Relaxed structures from a DFT study of the etch step (*N)2SiF2 + HF(g) → (*N)SiF3 + *NH (HF breaking the Si-N back bond; once the site has reacted with 1 HF; the site also has a dative bond to *NH2) on β-Si3N4(0001) with 6.0 F and 6.0 NH per nm²

They can include metastable forms, forms that only their symmetry keeps from distorting, and reference structures, such as a clean host or a free molecule. Many lattices were held, and may come from another functional. Learned potentials proposed many of the starting structures, and made any amorphous part.

A slab (11 F, 29 H, 60 N and 45 Si atoms), relaxed in r2SCAN+rVV10 with the first 60 atoms held:
145
Lattice="13.1581 0 0 -6.5791 11.3953 0 0 0 22.5" pbc="T T F"
H 10.907 0.976 6
H 6.859 1.361 6
H 1.971 1.461 6
H 4.328 4.775 6
H 0.28 5.159 6
H 8.55 5.26 6
H -2.251 8.573 6
H 6.859 8.958 6
H 1.971 9.058 6
H 4.546 1.866 6.36
H -0.657 2.727 6.36
H 9.269 3.005 6.359
H -2.033 5.664 6.36
H 5.922 6.525 6.36
H 2.689 6.803 6.359
H 4.546 9.463 6.36
H -0.657 10.323 6.36
H -3.89 10.602 6.359
N 8.772 0 7.197
Si 10.487 0.212 7.197
Si 7.731 1.379 7.197
Si 1.52 2.207 7.197
N -0.203 2.392 7.197
N 4.609 2.426 7.197
N 8.752 2.779 7.197
N 2.193 3.798 7.197
Si 3.908 4.011 7.197
Si 1.152 5.177 7.197
Si 8.099 6.006 7.197
N -1.97 6.225 7.197
N 6.376 6.191 7.197
N 2.173 6.577 7.197
N -4.386 7.597 7.197
Si -2.672 7.809 7.197
Si 7.731 8.975 7.197
Si 1.52 9.804 7.197
N -0.203 9.989 7.197
N 4.609 10.023 7.197
N -4.406 10.375 7.197
N 4.386 0 8.649
N 10.985 1.02 8.649
N 1.97 1.372 8.649
N 6.783 1.406 8.649
Si 5.059 1.591 8.649
Si -1.152 2.42 8.649
Si 9.251 3.586 8.649
N -2.193 3.799 8.649
N 4.406 4.818 8.649
N 0.203 5.205 8.649
N 8.549 5.171 8.649
Si -1.52 5.389 8.649
Si 5.427 6.218 8.649
Si 2.672 7.384 8.649
N 4.386 7.597 8.649
N -2.173 8.617 8.649
N 1.97 8.969 8.649
N 6.782 9.003 8.649
Si 5.059 9.188 8.649
Si -1.152 10.017 8.649
Si -3.908 11.183 8.649
Si 10.488 0.189 10.081
Si 7.742 1.375 10.087
Si 1.515 2.191 10.136
N -0.22 2.393 10.094
N 4.627 2.421 10.102
N 8.764 2.785 10.103
N 2.195 3.783 10.1
Si 3.907 4.001 10.088
Si 1.166 5.165 10.087
Si 8.091 6.015 10.089
N -1.946 6.219 10.107
N 6.366 6.193 10.098
N 2.163 6.589 10.102
N -4.382 7.599 10.101
Si -2.667 7.805 10.094
Si 7.745 8.99 10.091
Si 1.503 9.801 10.093
N -0.222 9.986 10.105
N 4.624 10.01 10.103
N -4.404 10.401 10.111
N 2.199 11.387 10.1
N 10.961 1.014 11.534
N 6.804 1.344 11.524
Si -1.204 2.415 11.497
N 4.353 4.861 11.507
N 0.222 5.11 11.539
N 8.578 5.193 11.528
N -2.212 8.635 11.534
N 1.984 8.987 11.537
N 6.788 8.952 11.527
N 1.919 1.388 11.608
Si 5.092 1.612 11.576
Si 9.233 3.6 11.569
Si -1.489 5.396 11.57
Si 5.417 6.212 11.558
Si 2.658 7.392 11.568
Si 5.078 9.176 11.564
Si -1.176 10.024 11.57
Si -3.93 11.218 11.598
N 4.38 0.025 11.671
N -2.194 3.805 11.673
N 4.378 7.599 11.669
N 4.784 2.611 12.929
N 8.698 2.726 12.938
N 6.441 6.15 12.93
N -1.942 6.308 12.942
N 2.093 6.537 12.945
N -0.159 9.951 12.948
N 4.621 10.095 12.937
N -4.484 10.301 12.944
Si 10.431 0.202 12.964
Si 7.719 1.343 12.976
N -0.19 2.309 12.971
Si 3.927 4.062 12.969
Si 1.19 5.113 12.968
Si 8.123 6.002 12.977
Si -2.691 7.829 12.977
Si 7.721 8.912 12.973
Si 1.522 9.798 12.982
N 2.241 3.775 13.122
N 8.778 7.573 13.13
N 2.178 11.379 13.127
Si 1.705 2.142 13.248
H -0.505 1.475 13.478
H -0.478 3.04 13.629
H 4.774 2.098 13.806
H 9.076 3.055 13.819
H -1.889 5.802 13.82
H 5.963 6.326 13.806
H 2.57 6.79 13.804
H 4.638 9.567 13.803
H -0.621 10.211 13.812
H -4.002 10.549 13.801
F 2.871 1.172 13.873
F 10.943 1.037 14.235
F 0.175 5.011 14.205
F 4.337 4.988 14.2
F 8.619 5.169 14.244
F 6.748 8.883 14.239
F 6.782 1.311 14.261
F -2.241 8.665 14.257
F 2.035 8.985 14.253
F 1.128 2.154 14.86
H 2.525 2.563 15.773
F 3.374 2.878 16.019

A slab (11 F, 29 H, 60 N and 45 Si atoms), relaxed in r2SCAN+rVV10 with the first 60 atoms held:
145
Lattice="13.1581 0 0 -6.5791 11.3953 0 0 0 22.5" pbc="T T F"
H 10.907 0.976 6
H 6.859 1.361 6
H 1.971 1.461 6
H 4.328 4.775 6
H 0.28 5.159 6
H 8.55 5.26 6
H -2.251 8.573 6
H 6.859 8.958 6
H 1.971 9.058 6
H 4.546 1.866 6.36
H -0.657 2.727 6.36
H 9.269 3.005 6.359
H -2.033 5.664 6.36
H 5.922 6.525 6.36
H 2.689 6.803 6.359
H 4.546 9.463 6.36
H -0.657 10.323 6.36
H -3.89 10.602 6.359
N 8.772 0 7.197
Si 10.487 0.212 7.197
Si 7.731 1.379 7.197
Si 1.52 2.207 7.197
N -0.203 2.392 7.197
N 4.609 2.426 7.197
N 8.752 2.779 7.197
N 2.193 3.798 7.197
Si 3.908 4.011 7.197
Si 1.152 5.177 7.197
Si 8.099 6.006 7.197
N -1.97 6.225 7.197
N 6.376 6.191 7.197
N 2.173 6.577 7.197
N -4.386 7.597 7.197
Si -2.672 7.809 7.197
Si 7.731 8.975 7.197
Si 1.52 9.804 7.197
N -0.203 9.989 7.197
N 4.609 10.023 7.197
N -4.406 10.375 7.197
N 4.386 0 8.649
N 10.985 1.02 8.649
N 1.97 1.372 8.649
N 6.783 1.406 8.649
Si 5.059 1.591 8.649
Si -1.152 2.42 8.649
Si 9.251 3.586 8.649
N -2.193 3.799 8.649
N 4.406 4.818 8.649
N 0.203 5.205 8.649
N 8.549 5.171 8.649
Si -1.52 5.389 8.649
Si 5.427 6.218 8.649
Si 2.672 7.384 8.649
N 4.386 7.597 8.649
N -2.173 8.617 8.649
N 1.97 8.969 8.649
N 6.782 9.003 8.649
Si 5.059 9.188 8.649
Si -1.152 10.017 8.649
Si -3.908 11.183 8.649
Si 10.489 0.193 10.083
Si 7.741 1.373 10.086
N -0.222 2.393 10.096
N 4.62 2.413 10.102
N 8.761 2.782 10.098
N 2.198 3.777 10.098
Si 3.907 3.997 10.085
Si 1.17 5.161 10.085
Si 8.094 6.015 10.086
N -1.948 6.219 10.108
N 6.372 6.198 10.092
N 2.171 6.585 10.1
N -4.382 7.602 10.103
Si -2.667 7.804 10.092
Si 7.745 8.994 10.086
Si 1.504 9.804 10.092
N -0.224 9.986 10.106
N 4.626 10.012 10.103
N -4.406 10.407 10.119
N 2.198 11.388 10.096
Si 1.512 2.184 10.155
N 10.96 1.016 11.535
N 6.794 1.34 11.519
Si -1.197 2.413 11.509
N 4.379 4.854 11.5
N 0.228 5.121 11.535
N 8.579 5.184 11.521
Si 5.426 6.214 11.55
N -2.215 8.63 11.538
N 1.987 8.988 11.531
N 6.79 8.961 11.527
N 1.889 1.389 11.649
Si 5.083 1.602 11.572
Si 9.238 3.591 11.561
Si -1.48 5.387 11.564
Si 2.667 7.398 11.561
Si 5.071 9.181 11.568
Si -1.176 10.02 11.571
Si -3.947 11.236 11.606
N 4.365 0.013 11.691
N -2.195 3.804 11.663
N 4.388 7.597 11.659
N 4.76 2.588 12.926
N 8.688 2.726 12.929
N 6.452 6.157 12.923
N -1.917 6.291 12.947
N 2.105 6.559 12.94
N -0.157 9.943 12.944
N 4.59 10.085 12.935
Si 10.432 0.209 12.971
Si 7.715 1.34 12.969
N -0.209 2.354 12.986
Si 3.935 4.058 12.952
Si 1.201 5.137 12.963
Si 8.131 5.974 12.974
Si -2.664 7.802 12.973
Si 7.725 8.834 12.953
Si 1.528 9.798 12.977
N -4.496 10.278 12.984
N 2.258 3.811 13.078
N -4.35 7.54 13.119
N 2.173 11.38 13.114
Si 1.663 2.213 13.338
H -0.434 1.478 13.487
H -0.54 3.056 13.652
H -3.808 10.334 13.733
H 4.715 2.052 13.786
H 9.114 3.014 13.803
H -1.839 5.79 13.824
H 5.977 6.36 13.795
H 2.557 6.833 13.805
H 4.73 9.614 13.822
H -0.61 10.213 13.811
H -5.595 11.031 13.766
F 2.791 1.188 13.949
F 10.883 1.076 14.233
F 4.369 4.935 14.217
F 0.2 5.064 14.209
F 8.617 5.15 14.248
F 6.745 8.776 14.21
F 0.25 0.07 14.271
F 6.776 1.307 14.255
F -2.248 8.664 14.251
F 2.022 8.989 14.258
F 1.143 2.443 14.893

A slab (11 F, 29 H, 60 N and 45 Si atoms), relaxed in r2SCAN+rVV10 with the first 60 atoms held:
145
Lattice="13.1581 0 0 -6.5791 11.3953 0 0 0 22.5" pbc="T T F"
H 10.907 0.976 6
H 6.859 1.361 6
H 1.971 1.461 6
H 4.328 4.775 6
H 0.28 5.159 6
H 8.55 5.26 6
H -2.251 8.573 6
H 6.859 8.958 6
H 1.971 9.058 6
H 4.546 1.866 6.36
H -0.657 2.727 6.36
H 9.269 3.005 6.359
H -2.033 5.664 6.36
H 5.922 6.525 6.36
H 2.689 6.803 6.359
H 4.546 9.463 6.36
H -0.657 10.323 6.36
H -3.89 10.602 6.359
N 8.772 0 7.197
Si 10.487 0.212 7.197
Si 7.731 1.379 7.197
Si 1.52 2.207 7.197
N -0.203 2.392 7.197
N 4.609 2.426 7.197
N 8.752 2.779 7.197
N 2.193 3.798 7.197
Si 3.908 4.011 7.197
Si 1.152 5.177 7.197
Si 8.099 6.006 7.197
N -1.97 6.225 7.197
N 6.376 6.191 7.197
N 2.173 6.577 7.197
N -4.386 7.597 7.197
Si -2.672 7.809 7.197
Si 7.731 8.975 7.197
Si 1.52 9.804 7.197
N -0.203 9.989 7.197
N 4.609 10.023 7.197
N -4.406 10.375 7.197
N 4.386 0 8.649
N 10.985 1.02 8.649
N 1.97 1.372 8.649
N 6.783 1.406 8.649
Si 5.059 1.591 8.649
Si -1.152 2.42 8.649
Si 9.251 3.586 8.649
N -2.193 3.799 8.649
N 4.406 4.818 8.649
N 0.203 5.205 8.649
N 8.549 5.171 8.649
Si -1.52 5.389 8.649
Si 5.427 6.218 8.649
Si 2.672 7.384 8.649
N 4.386 7.597 8.649
N -2.173 8.617 8.649
N 1.97 8.969 8.649
N 6.782 9.003 8.649
Si 5.059 9.188 8.649
Si -1.152 10.017 8.649
Si -3.908 11.183 8.649
Si 10.483 0.189 10.078
Si 7.741 1.376 10.086
Si 1.52 2.19 10.141
N -0.218 2.388 10.096
N 4.622 2.421 10.099
N 8.764 2.785 10.102
N 2.195 3.785 10.099
Si 3.906 4.002 10.086
Si 1.166 5.166 10.087
Si 8.092 6.014 10.089
N -1.949 6.215 10.108
N 6.367 6.193 10.096
N 2.166 6.59 10.103
N -4.382 7.599 10.099
Si -2.668 7.803 10.094
Si 7.743 8.991 10.091
Si 1.501 9.802 10.093
N -0.223 9.985 10.106
N 4.622 10.011 10.104
N -4.408 10.405 10.114
N 2.194 11.387 10.095
N 10.943 1.02 11.526
N 6.797 1.347 11.52
Si -1.205 2.404 11.497
N 4.359 4.863 11.505
N 0.221 5.114 11.538
N 8.578 5.19 11.528
N -2.212 8.631 11.534
N 6.787 8.947 11.525
N 1.986 8.99 11.536
N 1.934 1.4 11.621
Si 5.085 1.604 11.565
Si 9.235 3.597 11.569
Si -1.49 5.393 11.572
Si 5.421 6.219 11.557
Si 2.662 7.397 11.568
Si 5.079 9.185 11.57
Si -1.179 10.02 11.57
Si -3.935 11.218 11.603
N 4.377 0.02 11.673
N -2.189 3.799 11.683
N 4.381 7.603 11.672
N 4.757 2.594 12.919
N 8.687 2.727 12.936
N 6.439 6.14 12.931
N -1.945 6.305 12.942
N 2.093 6.547 12.946
N -0.161 9.944 12.947
N 4.63 10.116 12.94
N -4.485 10.294 12.943
Si 10.422 0.213 12.965
Si 7.712 1.342 12.97
N -0.188 2.248 12.974
Si 3.927 4.061 12.955
Si 1.183 5.127 12.969
Si 8.124 5.998 12.977
Si -2.695 7.827 12.977
Si 7.716 8.908 12.973
Si 1.52 9.797 12.981
N 2.241 3.795 13.109
N 8.777 7.57 13.126
N 2.169 11.379 13.119
Si 1.699 2.175 13.261
H -0.435 1.345 13.4
H -0.535 2.903 13.681
H 4.757 2.068 13.785
H 9.089 3.035 13.814
H -1.896 5.798 13.819
H 5.975 6.387 13.798
H 2.547 6.822 13.81
H 4.757 9.638 13.826
H -0.628 10.185 13.814
H -4.079 10.589 13.823
F 2.812 1.186 13.941
F 10.893 1.086 14.22
F 4.346 4.929 14.229
F 0.174 5.023 14.207
F 8.621 5.166 14.244
F 6.725 8.83 14.219
F 6.772 1.315 14.256
F -2.239 8.657 14.259
F 2.031 8.989 14.256
F 1.119 2.307 14.889
F 0.239 0.017 15.246
H 0.611 0.879 15.373

A slab (11 F, 29 H, 60 N and 45 Si atoms), relaxed in r2SCAN+rVV10 with the first 60 atoms held:
145
Lattice="13.1581 0 0 -6.5791 11.3953 0 0 0 22.5" pbc="T T F"
H 10.907 0.976 6
H 6.859 1.361 6
H 1.971 1.461 6
H 4.328 4.775 6
H 0.28 5.159 6
H 8.55 5.26 6
H -2.251 8.573 6
H 6.859 8.958 6
H 1.971 9.058 6
H 4.546 1.866 6.36
H -0.657 2.727 6.36
H 9.269 3.005 6.359
H -2.033 5.664 6.36
H 5.922 6.525 6.36
H 2.689 6.803 6.359
H 4.546 9.463 6.36
H -0.657 10.323 6.36
H -3.89 10.602 6.359
N 8.772 0 7.197
Si 10.487 0.212 7.197
Si 7.731 1.379 7.197
Si 1.52 2.207 7.197
N -0.203 2.392 7.197
N 4.609 2.426 7.197
N 8.752 2.779 7.197
N 2.193 3.798 7.197
Si 3.908 4.011 7.197
Si 1.152 5.177 7.197
Si 8.099 6.006 7.197
N -1.97 6.225 7.197
N 6.376 6.191 7.197
N 2.173 6.577 7.197
N -4.386 7.597 7.197
Si -2.672 7.809 7.197
Si 7.731 8.975 7.197
Si 1.52 9.804 7.197
N -0.203 9.989 7.197
N 4.609 10.023 7.197
N -4.406 10.375 7.197
N 4.386 0 8.649
N 10.985 1.02 8.649
N 1.97 1.372 8.649
N 6.783 1.406 8.649
Si 5.059 1.591 8.649
Si -1.152 2.42 8.649
Si 9.251 3.586 8.649
N -2.193 3.799 8.649
N 4.406 4.818 8.649
N 0.203 5.205 8.649
N 8.549 5.171 8.649
Si -1.52 5.389 8.649
Si 5.427 6.218 8.649
Si 2.672 7.384 8.649
N 4.386 7.597 8.649
N -2.173 8.617 8.649
N 1.97 8.969 8.649
N 6.782 9.003 8.649
Si 5.059 9.188 8.649
Si -1.152 10.017 8.649
Si -3.908 11.183 8.649
N 8.771 0.004 10.097
Si 10.487 0.202 10.088
Si 7.738 1.388 10.091
Si 1.5 2.207 10.095
N -0.225 2.397 10.1
N 4.635 2.422 10.106
N 8.757 2.795 10.105
Si 3.911 3.998 10.1
Si 1.162 5.18 10.102
Si 8.09 6.005 10.091
N -1.936 6.218 10.11
N 6.36 6.179 10.102
N 2.174 6.592 10.099
N -4.382 7.589 10.103
Si -2.664 7.798 10.093
Si 7.745 8.977 10.088
Si 1.511 9.813 10.087
N -0.216 9.982 10.102
N 4.623 10.015 10.101
N -4.386 10.371 10.096
N 2.196 3.795 10.151
N 10.948 1.026 11.53
N 2.016 1.338 11.451
N 6.793 1.374 11.537
N 8.578 5.196 11.533
N -2.204 8.626 11.535
N 2.003 9.004 11.526
N 6.801 8.975 11.534
Si 5.074 1.585 11.57
Si -1.168 2.412 11.565
Si 9.25 3.604 11.57
N 4.356 4.838 11.552
N 0.239 5.148 11.566
Si -1.487 5.387 11.578
Si 5.42 6.217 11.566
Si 2.67 7.413 11.553
Si 5.085 9.192 11.565
Si -1.149 9.997 11.573
Si -3.896 11.174 11.564
N -2.188 3.807 11.669
N 4.39 7.605 11.662
N -2.175 11.385 11.685
H 2.122 1.934 12.264
N 4.605 2.504 12.945
N 8.696 2.742 12.943
N 6.456 6.187 12.923
N -1.97 6.3 12.942
N 2.12 6.563 12.926
N -0.131 9.929 12.948
N 4.62 10.101 12.939
Si 10.459 0.227 12.975
Si 7.731 1.351 12.976
N -0.209 2.375 12.987
Si 3.961 4.067 13.03
Si 1.157 5.177 13.024
Si 8.138 6.024 12.973
Si -2.686 7.83 12.98
Si 7.734 8.949 12.981
Si 1.554 9.809 12.977
N -4.463 10.342 12.953
H 0.226 1.471 13.149
N -4.376 7.602 13.136
N 2.19 11.393 13.125
N 2.275 3.925 13.49
H 4.746 2.008 13.819
H -0.771 2.592 13.804
H 9.122 3.036 13.815
H -1.931 5.785 13.814
H 5.998 6.429 13.793
H 2.621 6.809 13.773
H 4.651 9.58 13.808
H -0.598 10.168 13.815
H -3.979 10.594 13.808
F 8.621 5.197 14.249
F 2.071 8.996 14.248
F 10.911 1.03 14.278
F 6.768 1.33 14.251
F 4.572 4.895 14.251
F 0.147 5.242 14.253
F -2.224 8.672 14.255
F 6.767 8.923 14.252
F 2.072 1.363 14.463
Si 2.025 2.907 14.825
F 0.716 3.123 15.661
F 3.236 3.059 15.827

A slab (11 F, 29 H, 60 N and 45 Si atoms), relaxed in r2SCAN+rVV10 with the first 60 atoms held:
145
Lattice="13.1581 0 0 -6.5791 11.3953 0 0 0 22.5" pbc="T T F"
H 10.907 0.976 6
H 6.859 1.361 6
H 1.971 1.461 6
H 4.328 4.775 6
H 0.28 5.159 6
H 8.55 5.26 6
H -2.251 8.573 6
H 6.859 8.958 6
H 1.971 9.058 6
H 4.546 1.866 6.36
H -0.657 2.727 6.36
H 9.269 3.005 6.359
H -2.033 5.664 6.36
H 5.922 6.525 6.36
H 2.689 6.803 6.359
H 4.546 9.463 6.36
H -0.657 10.323 6.36
H -3.89 10.602 6.359
N 8.772 0 7.197
Si 10.487 0.212 7.197
Si 7.731 1.379 7.197
Si 1.52 2.207 7.197
N -0.203 2.392 7.197
N 4.609 2.426 7.197
N 8.752 2.779 7.197
N 2.193 3.798 7.197
Si 3.908 4.011 7.197
Si 1.152 5.177 7.197
Si 8.099 6.006 7.197
N -1.97 6.225 7.197
N 6.376 6.191 7.197
N 2.173 6.577 7.197
N -4.386 7.597 7.197
Si -2.672 7.809 7.197
Si 7.731 8.975 7.197
Si 1.52 9.804 7.197
N -0.203 9.989 7.197
N 4.609 10.023 7.197
N -4.406 10.375 7.197
N 4.386 0 8.649
N 10.985 1.02 8.649
N 1.97 1.372 8.649
N 6.783 1.406 8.649
Si 5.059 1.591 8.649
Si -1.152 2.42 8.649
Si 9.251 3.586 8.649
N -2.193 3.799 8.649
N 4.406 4.818 8.649
N 0.203 5.205 8.649
N 8.549 5.171 8.649
Si -1.52 5.389 8.649
Si 5.427 6.218 8.649
Si 2.672 7.384 8.649
N 4.386 7.597 8.649
N -2.173 8.617 8.649
N 1.97 8.969 8.649
N 6.782 9.003 8.649
Si 5.059 9.188 8.649
Si -1.152 10.017 8.649
Si -3.908 11.183 8.649
N 8.772 0.005 10.092
Si 10.488 0.201 10.087
Si 7.741 1.389 10.089
Si 1.498 2.206 10.099
N -0.225 2.395 10.097
N 4.635 2.42 10.1
N 8.755 2.799 10.105
Si 3.914 3.996 10.104
Si 1.163 5.181 10.1
Si 8.088 6.007 10.092
N -1.938 6.217 10.11
N 6.357 6.18 10.105
N 2.176 6.593 10.101
N 8.774 7.591 10.104
Si -2.666 7.796 10.092
Si 7.744 8.98 10.091
Si 1.513 9.816 10.085
N -0.214 9.978 10.1
N 4.624 10.014 10.102
N -4.389 10.374 10.099
N 2.198 3.795 10.159
N 10.945 1.027 11.526
N 2.017 1.34 11.462
N 6.795 1.371 11.531
N 8.575 5.201 11.536
N -2.201 8.62 11.536
N 2.008 9.011 11.524
N 6.804 8.989 11.541
Si 5.078 1.571 11.555
Si -1.171 2.412 11.562
Si 9.246 3.607 11.571
N 4.361 4.829 11.564
N 0.238 5.152 11.56
Si -1.488 5.384 11.577
Si 5.417 6.216 11.571
Si 2.665 7.418 11.555
Si 5.083 9.195 11.57
Si -1.144 9.988 11.572
Si -3.894 11.176 11.565
N -2.193 3.808 11.665
N 4.387 7.605 11.667
N -2.173 11.373 11.679
H 2.146 1.949 12.267
N 4.58 2.467 12.917
N 8.687 2.748 12.943
N 6.452 6.191 12.931
N -1.963 6.295 12.948
N 2.09 6.583 12.928
N -0.126 9.927 12.947
N 4.617 10.105 12.941
Si 10.462 0.236 12.976
Si 7.726 1.354 12.977
N -0.198 2.415 12.954
Si 3.969 4.033 13.033
Si 1.16 5.173 13.013
Si 8.134 6.031 12.975
Si -2.682 7.824 12.981
Si 7.737 8.961 12.988
Si 1.561 9.816 12.977
N -4.459 10.363 12.975
N 8.771 0.005 13.125
H 0.323 1.568 13.145
N -4.374 7.61 13.137
N 2.293 3.954 13.539
H 4.585 1.934 13.779
H -0.695 2.673 13.797
H 9.115 3.039 13.815
H -1.949 5.769 13.814
H 5.995 6.441 13.8
H 2.59 6.823 13.779
H 4.652 9.588 13.812
H -0.591 10.175 13.813
H -3.867 10.505 13.788
F 6.758 1.33 14.244
F 2.079 9.003 14.247
F 10.918 1.045 14.271
F 4.62 4.792 14.285
F 0.155 5.176 14.263
F 8.624 5.207 14.25
F -2.226 8.678 14.252
F 6.767 8.925 14.256
Si 2.11 3.456 15.157
F 3.254 2.409 15.485
F 0.769 2.722 15.521
F 2.265 4.638 16.183
